Relaxed structures from a DFT study of one impact of a neutral 15 eV He atom on bare W(100); incident along the normal, on a line that passes 1.19 Å from W at the top and 1.11 Å from W 1.5 Å below the top

They can include metastable forms, forms that only their symmetry keeps from distorting, and reference structures, such as a clean host or a free molecule. Many lattices were held, and may come from another functional. Learned potentials proposed many of the starting structures, and made any amorphous part.

A slab (64 W atoms), relaxed in r2SCAN with the first 8 atoms held:
64
Lattice="0 8.9415 0 -8.9415 -4.4708 0 0 0 25.1" pbc="T T F"
W -4.471 -2.235 2
W -6.706 0 2
W -2.235 0 2
W -4.471 2.235 2
W 0 2.235 2
W -6.706 4.471 2
W -2.235 4.471 2
W 0 6.706 2
W -6.711 -2.238 3.388
W -4.478 -0.003 3.389
W -0.007 -0.002 3.388
W -6.712 2.233 3.388
W -2.241 2.233 3.389
W -4.478 4.468 3.389
W -0.007 4.469 3.388
W -2.241 6.704 3.389
W -4.481 -2.24 5.036
W -6.718 -0.005 5.036
W -2.248 -0.005 5.036
W -4.481 2.23 5.037
W -0.011 2.231 5.035
W -6.718 4.466 5.036
W -2.248 4.466 5.036
W -0.011 6.702 5.035
W -6.721 -2.242 6.58
W -4.487 -0.009 6.581
W -0.016 -0.009 6.58
W -6.721 2.229 6.58
W -2.251 2.229 6.581
W -4.487 4.462 6.581
W -0.016 4.462 6.58
W -2.251 6.7 6.581
W -6.727 -0.009 8.187
W -2.257 -0.008 8.187
W -4.489 2.225 8.188
W -0.018 2.224 8.186
W -6.727 4.462 8.187
W -2.257 4.463 8.187
W -4.488 6.696 8.188
W -0.018 6.695 8.186
W -6.731 2.237 9.75
W -0.021 4.443 9.749
W -0.021 8.913 9.749
W -6.73 -2.233 9.75
W -4.492 -0.026 9.75
W -2.26 2.239 9.75
W -4.492 4.445 9.751
W -2.26 6.71 9.751
W -6.734 0.024 11.352
W -2.262 0.026 11.351
W -4.494 2.184 11.352
W -0.024 2.181 11.35
W -6.734 4.495 11.352
W -2.263 4.497 11.352
W -4.494 6.655 11.352
W -0.024 6.653 11.35
W -6.744 -1.972 12.846
W -4.483 -0.292 12.846
W -6.747 2.498 12.846
W -2.277 2.502 12.848
W -4.486 4.178 12.847
W -0.014 4.175 12.846
W -2.275 6.973 12.848
W -0.014 8.648 12.846
